Relaxed point defects in Ti2GeSi3 (C2221)

Each is one defect in a periodic cell, named by the atoms that it adds and removes. Nearby atoms may have rearranged, and its site needn't be the most stable one. Unless it was free, the lattice is the bulk crystal's, which may come from another functional.

W in place of one Ti atom (Ge8Si24Ti15W), relaxed in r2SCAN:
48
Lattice="4.8428 8.3346 0 4.8428 -8.3346 0 -4.8428 0 -8.5804" pbc="T T T"
Ti -1.217 -4.167 -8.579
Ti -3.645 -0.001 -8.579
Si -1.18 1.363 -8.554
Si 3.661 1.369 -8.562
Ti -1.229 4.17 -8.575
Si 1.244 5.537 -8.554
Si 1.248 -2.834 -8.549
Ge 2.442 -0.699 -6.451
Ti 2.422 -6.24 -6.43
Ge 0 -4.887 -6.435
Si 2.422 -3.438 -6.425
W 0 -2.075 -6.435
Ti 4.843 -2.075 -6.435
Ge -2.442 -0.699 -6.419
Si 0 0.713 -6.435
Si 4.843 0.724 -6.435
Ti 2.421 2.094 -6.441
Ge 0 3.464 -6.435
Si 2.421 4.896 -6.446
Si 3.603 -5.535 -4.258
Ti 1.217 -4.167 -4.291
Si 3.599 -2.798 -4.317
Si 6.022 -1.374 -4.258
Si 1.199 -1.328 -4.274
Ti -1.19 -0.003 -4.291
Ti 3.645 -0.001 -4.292
Si 1.18 1.363 -4.317
Si 6.024 1.369 -4.309
Si 3.603 2.805 -4.26
Ti 1.229 4.17 -4.295
Si 3.595 5.501 -4.322
Si 0.001 -0.724 -2.151
Si 2.421 -4.899 -2.145
Ge 4.841 -3.463 -2.144
Ti 2.421 -2.097 -2.145
Si 4.842 -0.724 -2.139
Ge 2.421 0.717 -2.145
Ge 7.264 0.709 -2.145
Ti -0.001 2.074 -2.146
Ti 4.844 2.074 -2.144
Si 2.421 3.434 -2.145
Ge 4.844 4.872 -2.146
Ti 2.421 6.246 -2.145
Si 6.082 -5.53 -0.03
Si 8.506 -1.374 -0.032
Si 3.644 -1.328 -0.017
Ti 6.033 -0.003 0.001
Si 6.083 2.8 -0.033

W in place of one Ge atom (Ge7Si24Ti16W), relaxed in r2SCAN:
48
Lattice="4.8428 8.3346 0 4.8428 -8.3346 0 -4.8428 0 -8.5804" pbc="T T T"
Ti 1.198 -0.025 -8.579
Si 3.682 1.406 -8.551
Ti -1.232 4.166 -8.574
Si 1.205 -2.856 -8.533
Si -1.202 1.369 -8.549
Si 1.243 5.523 -8.548
Si 2.458 4.859 -6.459
Ti 2.409 -6.22 -6.446
W 0 -4.664 -6.435
Si 2.384 -3.476 -6.412
Ti 0 -2.004 -6.435
Ge -2.456 -0.708 -6.431
Ge 2.456 -0.708 -6.439
Si 0 0.753 -6.435
Si 4.843 0.901 -6.435
Ti 2.434 2.114 -6.424
Ge 0 3.476 -6.435
Ti 0 6.244 -6.435
Si 3.614 -5.545 -4.269
Si 3.6 -2.811 -4.322
Si 6.019 -1.376 -4.262
Ti -1.198 -0.025 -4.292
Ti 3.658 -0.014 -4.29
Si 1.202 1.369 -4.321
Si 6.004 1.406 -4.319
Si 3.674 2.789 -4.275
Ti 1.232 4.166 -4.296
Si 3.638 5.479 -4.337
Ti 1.248 -4.185 -4.223
Si 1.205 -1.345 -4.25
Ge 4.854 -3.477 -2.17
Ti 0 2.05 -2.174
Si 2.421 -4.946 -2.145
Ti 2.421 -2.103 -2.145
Si -0.004 -0.743 -2.142
Si 4.847 -0.743 -2.148
Ge 2.421 0.694 -2.145
Ge 7.264 0.686 -2.145
Ti 4.843 2.05 -2.116
Si 2.421 3.41 -2.145
Ge 4.832 4.857 -2.12
Ti 2.421 6.218 -2.145
Ti 3.595 -4.185 -0.068
Si 6.012 -5.546 -0.015
Si 8.509 -1.376 -0.028
Si 3.638 -1.345 -0.041
Ti 1.185 -0.014 0
Si 6.071 2.79 -0.021

W in place of one Si atom (Ge8Si23Ti16W), relaxed in r2SCAN:
48
Lattice="4.8428 8.3346 0 4.8428 -8.3346 0 -4.8428 0 -8.5804" pbc="T T T"
Ti -1.215 -4.193 -8.572
Si 1.237 -2.815 -8.559
Ti 1.197 -0.024 -8.558
Si -1.178 1.311 -8.553
Si 1.259 2.78 -8.579
Ti -1.223 4.155 -8.579
Si 1.252 5.516 -8.551
Si 3.666 1.347 -8.549
Si 2.442 -3.421 -6.451
Si 4.882 0.682 -6.461
Ti -2.391 2.07 -6.516
Ge 0.039 -4.926 -6.417
Ti -0.001 -2.098 -6.434
Ge -2.435 -0.694 -6.432
Ge 2.443 -0.71 -6.437
Si 0.014 0.717 -6.427
Ti 2.425 2.093 -6.428
Ge -0.002 3.442 -6.429
Si 2.42 4.888 -6.434
Ti 0.012 6.235 -6.441
Si 3.575 -5.563 -4.283
Ti 1.227 -4.075 -4.285
Si 3.639 -2.803 -4.321
Si 1.183 -1.331 -4.265
Si 6.026 -1.226 -4.267
Ti -1.205 0.018 -4.279
Ti 3.646 0.017 -4.302
Si 1.18 1.388 -4.315
W 6.001 1.604 -4.319
Ti 1.23 4.153 -4.289
Si 3.58 5.537 -4.314
Si 3.609 2.783 -4.223
Si 2.394 -4.935 -2.161
Si 4.853 -0.708 -2.151
Ge 2.412 0.703 -2.153
Ti -0.008 2.076 -2.15
Ge 4.845 -3.46 -2.146
Ti 2.423 -2.11 -2.149
Ti 7.25 -2.099 -2.146
Si -0.022 -0.722 -2.15
Ge 7.213 0.701 -2.142
Ti 4.811 2.065 -2.061
Si 2.416 3.437 -2.14
Ge 4.824 4.896 -2.128
Si 6.07 -5.558 -0.053
Si 3.666 -1.389 -0.03
Si 8.505 -1.39 -0.029
Ti 1.201 -0.027 -0.031
